Relaxed surfaces of LiCr4N5 (I4/m)

Miller indices refer to the conventional cell with roughly a = 6.5 Å, c = 4.1 Å. A slab's termination, or an adsorbate's site, needn't be the most stable one. Unless it was free, the lattice is the bulk crystal's, which may come from another functional.

A (001) slab (48 Cr, 12 Li and 60 N atoms), relaxed in r2SCAN:
120
Lattice="6.4536 0 0 0.2021 12.9477 0 0 0 24.6139" pbc="T T F"
Li 3.324 3.343 6.995
Li 3.425 9.817 6.995
N 6.452 0.075 7.139
N 2.577 1.135 7.099
N 6.553 6.549 7.139
N 2.678 7.609 7.099
N 5.329 2.61 7.213
N 1.272 3.996 7.159
N 4.105 5.294 7.202
N 5.43 9.084 7.213
N 1.373 10.469 7.159
N 4.206 11.767 7.202
Cr 4.512 0.692 7.297
Cr 0.767 1.995 7.324
Cr 1.793 5.905 7.303
Cr 4.613 7.166 7.297
Cr 0.869 8.469 7.324
Cr 1.894 12.379 7.303
Cr 5.839 4.475 7.396
Cr 5.94 10.949 7.396
N 4.467 0.642 9.229
Cr 2.588 1.262 9.202
N 0.697 2.027 9.249
Cr 5.119 2.55 9.231
N 3.271 3.23 9.205
N 5.847 4.423 9.221
N 2.062 5.796 9.188
N 4.568 7.115 9.229
Cr 2.689 7.736 9.202
N 0.798 8.5 9.249
Cr 5.22 9.024 9.231
N 3.372 9.704 9.205
N 5.948 10.897 9.221
N 2.163 12.27 9.188
Li 6.422 0.041 9.271
Cr 1.415 3.867 9.255
Cr 3.95 5.154 9.262
Li 6.523 6.514 9.271
Cr 1.516 10.341 9.255
Cr 4.051 11.628 9.262
N 2.566 1.136 11.233
N 2.667 7.61 11.233
Cr 4.575 0.59 11.329
N 5.25 2.513 11.277
Li 3.265 3.182 11.276
N 1.279 3.832 11.306
Cr 5.856 4.467 11.255
N 3.945 5.216 11.324
Cr 1.937 5.762 11.277
N 6.53 6.418 11.298
Cr 4.676 7.064 11.329
N 5.351 8.987 11.277
Li 3.366 9.655 11.276
N 1.38 10.306 11.306
Cr 5.957 10.941 11.255
N 4.047 11.689 11.324
Cr 2.038 12.235 11.277
N 6.631 12.891 11.298
Cr 0.674 1.878 11.361
Cr 0.775 8.352 11.361
N 4.436 0.56 13.337
Cr 2.558 1.195 13.253
Cr 5.111 2.483 13.285
N 3.257 3.13 13.316
Cr 1.396 3.785 13.337
N 5.842 4.332 13.29
N 2.054 5.715 13.308
Li 6.522 6.365 13.338
N 4.537 7.034 13.337
Cr 2.659 7.669 13.253
Cr 5.212 8.957 13.285
N 3.358 9.603 13.316
Cr 1.497 10.259 13.337
N 5.943 10.805 13.29
N 2.155 12.189 13.308
Li 6.623 12.839 13.338
N 0.666 1.937 13.381
Cr 3.931 5.08 13.358
N 0.767 8.411 13.381
Cr 4.032 11.554 13.358
Li 3.264 3.033 15.342
Li 3.365 9.507 15.342
Cr 4.567 0.523 15.383
N 2.535 1.047 15.364
Cr 0.644 1.811 15.412
N 5.219 2.432 15.385
N 1.271 3.751 15.426
Cr 5.837 4.393 15.352
N 3.94 5.124 15.393
Cr 1.918 5.68 15.359
N 6.516 6.317 15.409
Cr 4.668 6.997 15.383
N 2.636 7.521 15.364
Cr 0.745 8.285 15.412
N 5.32 8.906 15.385
N 1.372 10.225 15.426
Cr 5.938 10.867 15.352
N 4.041 11.598 15.393
Cr 2.019 12.154 15.359
N 6.617 12.791 15.409
Cr 3.948 5.072 17.217
Cr 4.049 11.546 17.217
Cr 2.465 1.078 17.29
Cr 5.174 2.381 17.317
Cr 1.54 3.642 17.311
Cr 2.566 7.552 17.29
Cr 5.275 8.855 17.317
Cr 1.641 10.116 17.311
N 4.357 0.463 17.401
N 5.682 4.253 17.412
N 4.458 6.937 17.401
N 5.783 10.727 17.412
N 0.655 1.938 17.515
N 3.234 2.998 17.475
N 2.062 5.551 17.455
N 0.756 8.412 17.515
N 3.335 9.472 17.475
N 2.163 12.025 17.455
Li 6.463 6.204 17.619
Li 6.564 12.678 17.619

A (130) slab (48 Cr, 12 Li and 60 N atoms), relaxed in r2SCAN:
120
Lattice="8.1889 0 0 -1.8771 10.2802 0 0 0 24.5808" pbc="T T F"
Li 0.056 4.089 7.048
Li 4.15 4.089 7.048
N 0.051 1.864 7.106
N 4.145 1.864 7.106
Cr 2.121 6.071 7.119
Cr 6.216 6.071 7.119
N 0.056 6.331 7.09
N 4.15 6.331 7.09
N 0.194 10.228 7.11
N 4.288 10.228 7.11
Cr 2.092 2.045 7.185
Cr 6.186 2.045 7.185
N 2.104 4.14 7.213
N 6.198 4.14 7.213
N 2.164 8.313 7.19
N 6.258 8.313 7.19
Cr 0.094 8.295 7.366
Cr 4.188 8.294 7.366
Cr 4.039 0.007 7.48
Cr 8.134 0.007 7.48
N 2.171 6.176 9.042
N 6.265 6.176 9.042
N 2.03 2.149 9.119
N 6.124 2.149 9.118
Cr 2.103 4.112 9.141
Cr 6.197 4.112 9.141
Cr 0.129 6.117 9.119
Cr 4.224 6.117 9.119
N 4.078 0.018 9.221
N 8.173 0.018 9.221
Cr -0.004 2.101 9.194
Cr 4.09 2.101 9.194
N 0.214 8.15 9.208
N 4.309 8.149 9.208
Cr 2.231 8.185 9.231
Cr 6.325 8.185 9.231
Li 2.034 0.076 9.286
Li 6.129 0.076 9.286
N 0.043 4.124 9.265
N 4.138 4.124 9.265
N 0.038 2.067 11.208
N 4.133 2.067 11.208
Li 2.15 6.128 11.221
Li 6.244 6.128 11.221
N 2.016 0.008 11.346
Cr 4.071 0.026 11.289
N 6.111 0.008 11.346
Cr 8.165 0.026 11.289
N 2.156 3.977 11.259
N 6.251 3.977 11.259
Cr 0.106 4.078 11.255
Cr 4.2 4.078 11.255
N 0.104 6.165 11.264
N 4.198 6.165 11.264
Cr 0.079 8.214 11.266
Cr 4.173 8.214 11.266
N 2.14 8.304 11.256
N 6.234 8.304 11.256
Cr 2.103 2.032 11.471
Cr 6.198 2.032 11.471
Cr 0.086 6.128 13.11
Cr 4.18 6.128 13.11
N 0.173 8.152 13.234
N 4.267 8.152 13.234
N 2.085 1.995 13.317
N 6.18 1.995 13.317
Cr 2.083 4.082 13.326
Cr 6.178 4.082 13.326
N 0.033 4.183 13.322
N 4.127 4.183 13.322
Cr 2.213 8.134 13.291
Cr 6.307 8.134 13.291
N -1.828 10.136 13.325
N 2.267 10.136 13.325
Cr 0.233 10.226 13.314
Cr 4.328 10.226 13.314
Li 0.039 2.032 13.36
Li 4.134 2.032 13.36
N 2.151 6.093 13.373
N 6.245 6.093 13.373
N 2.146 4.036 15.316
N 6.24 4.036 15.316
Li 0.155 8.084 15.295
Li 4.249 8.084 15.295
Cr 2.176 10.255 15.35
Cr 6.27 10.255 15.35
N 1.975 0.01 15.373
N 6.069 0.01 15.373
Cr 0.086 4.047 15.44
Cr 4.181 4.047 15.44
Cr 2.193 6.059 15.387
Cr 6.287 6.059 15.387
N 2.205 8.142 15.36
N 6.3 8.142 15.36
N 0.018 1.984 15.538
Cr 2.059 2.043 15.462
N 4.113 1.984 15.538
Cr 6.154 2.043 15.462
N 0.159 6.01 15.462
N 4.254 6.01 15.462
Cr 2.244 8.153 17.101
Cr 6.338 8.153 17.101
Cr 0.218 10.146 17.215
Cr 4.313 10.146 17.215
N 0.085 4.02 17.368
N 4.18 4.02 17.368
Cr 0.097 6.114 17.396
Cr 4.192 6.114 17.396
N 2.243 10.127 17.391
N 6.337 10.127 17.391
N 2.133 1.829 17.491
N 6.227 1.829 17.491
Cr 0.068 2.089 17.461
Cr 4.162 2.089 17.461
Li 2.133 4.07 17.533
Li 6.227 4.07 17.533
N 2.138 6.296 17.474
N 6.233 6.296 17.475
N 0.118 8.213 17.47
N 4.212 8.213 17.47

A (100) slab (32 Cr, 8 Li and 40 N atoms), relaxed in r2SCAN:
80
Lattice="7.716 0 0 3.2603 6.8705 0 0 0 26.6915" pbc="T T F"
N 2.468 1.522 7.132
N 7.956 4.957 7.132
Cr 9.077 3.205 7.267
Cr 6.849 6.641 7.267
N 5.01 0.684 7.898
N 2.782 4.119 7.898
Cr 3.949 2.423 8.025
Cr 9.437 5.859 8.025
Li 6.612 1.714 8.531
N 5.493 3.423 8.543
Li 4.385 5.149 8.531
N 3.266 6.858 8.543
Cr 1.573 1.01 8.959
N 8.341 2.84 8.993
Cr 7.061 4.445 8.959
N 6.114 6.275 8.993
N 3.303 2.09 9.712
N 8.791 5.525 9.712
Cr 4.439 0.386 9.893
Cr 2.211 3.821 9.893
Cr 4.975 3.067 10.398
Cr 10.463 6.502 10.398
N 6.075 1.341 10.501
N 3.847 4.776 10.501
N 1.092 0.624 10.977
N 6.58 4.059 10.977
Cr 7.779 2.379 11.063
Cr 5.551 5.814 11.063
Li 2.753 1.709 11.738
N 1.641 3.429 11.723
Li 8.242 5.145 11.738
N 7.129 6.864 11.723
Cr 5.55 1.099 12.398
N 4.511 2.85 12.399
Cr 3.322 4.535 12.398
N 9.999 6.285 12.399
N 7.231 2.108 12.928
N 5.004 5.543 12.928
Cr 0.621 0.385 13.058
Cr 6.109 3.82 13.058
Cr 8.874 3.096 13.633
Cr 6.647 6.532 13.633
N 2.264 1.374 13.764
N 7.752 4.809 13.764
N 4.985 0.631 14.292
Cr 3.946 2.382 14.294
N 2.757 4.067 14.292
Cr 9.434 5.817 14.294
N 0.139 0.053 14.968
Li 6.742 1.772 14.954
N 5.627 3.488 14.968
Li 4.514 5.207 14.954
Cr 1.716 1.102 15.628
Cr 7.205 4.537 15.628
N 8.403 2.858 15.714
N 6.175 6.293 15.714
N 3.421 2.141 16.19
N 8.909 5.576 16.19
Cr 4.521 0.415 16.293
Cr 2.293 3.85 16.293
Cr 5.056 3.096 16.799
Cr 10.544 6.531 16.799
N 6.192 1.392 16.979
N 3.964 4.827 16.979
N 1.154 0.642 17.698
Cr 7.922 2.471 17.732
N 6.642 4.077 17.698
Cr 5.694 5.906 17.732
N 4.002 0.058 18.148
N 1.774 3.494 18.148
Li 2.883 1.768 18.16
Li 8.371 5.203 18.16
Cr 5.547 1.058 18.666
Cr 3.319 4.493 18.666
N 4.486 2.798 18.794
N 9.974 6.233 18.794
Cr 0.419 0.276 19.425
Cr 5.907 3.711 19.425
N 7.028 1.96 19.559
N 4.8 5.395 19.559

A (101) slab (32 Cr, 8 Li and 40 N atoms), relaxed in r2SCAN:
80
Lattice="5.0676 0 0 1.7649 9.8252 0 0 0 28.0209" pbc="T T F"
Li 4.249 7.995 7.105
N 2.476 4.938 7.449
N 3.384 9.802 7.455
Cr 0.935 1.517 8.112
N 5.978 8.101 8.139
N 5.125 3.184 8.165
Cr 1.852 6.406 8.157
Cr 4.129 4.903 8.412
Cr 3.18 0.188 8.58
N 3.436 6.949 8.773
N 2.49 1.985 8.864
Cr 1.695 3.814 9.231
Cr 2.531 8.759 9.2
N 4.942 0.729 9.404
N 5.822 5.614 9.394
Cr 5.092 7.446 9.948
Cr 4.24 2.544 10.003
N 3.417 4.328 10.109
N 4.273 9.242 10.151
Li 1.734 1.338 10.7
Li 2.651 6.26 10.663
N 0.809 3.174 10.909
N 1.682 8.083 10.897
Cr 5.094 4.984 11.233
Cr 4.217 0.062 11.252
N 3.419 1.887 11.702
N 4.301 6.801 11.694
Cr 2.503 3.734 11.942
Cr 3.381 8.645 11.941
N 0.792 0.585 12.284
N 1.68 5.505 12.269
Cr 5.089 2.378 12.683
Cr 5.975 7.284 12.664
N 4.174 4.235 12.864
N 5.056 9.143 12.868
Cr 2.513 1.134 13.389
Cr 3.397 6.055 13.383
N 1.729 2.946 13.631
N 2.608 7.858 13.637
Li 5.926 4.819 14.005
Li 6.808 9.723 14.015
N 4.171 1.771 14.389
N 5.057 6.685 14.384
Cr 3.388 3.583 14.631
Cr 4.269 8.487 14.637
N 1.727 0.482 15.156
N 2.61 5.4 15.152
Cr 0.812 2.339 15.338
Cr 1.69 7.258 15.356
N 5.109 4.132 15.736
N 5.985 9.037 15.752
Cr 3.398 0.983 16.078
Cr 4.285 5.898 16.08
N 2.482 2.83 16.319
N 3.364 7.741 16.327
Cr 1.684 4.655 16.768
Cr 2.572 9.558 16.788
N 5.091 1.543 17.111
N 5.984 6.459 17.124
Li 4.167 3.378 17.321
Li 5.014 8.282 17.357
N 2.483 0.389 17.911
N 3.392 5.301 17.87
Cr 1.661 2.174 18.017
Cr 2.574 7.097 18.073
N 0.958 3.988 18.616
N 1.845 8.928 18.627
Cr 4.206 0.903 18.79
Cr 5.135 5.783 18.82
N 3.411 2.732 19.156
N 4.23 7.593 19.248
Cr 2.721 4.529 19.44
Cr 3.537 9.641 19.609
N 0.776 1.533 19.856
Cr 4.966 3.2 19.909
N 1.688 6.441 19.881
Cr 5.814 8.136 19.863
N 4.282 4.74 20.566
N 5.188 9.606 20.57
Li 3.417 6.547 20.916
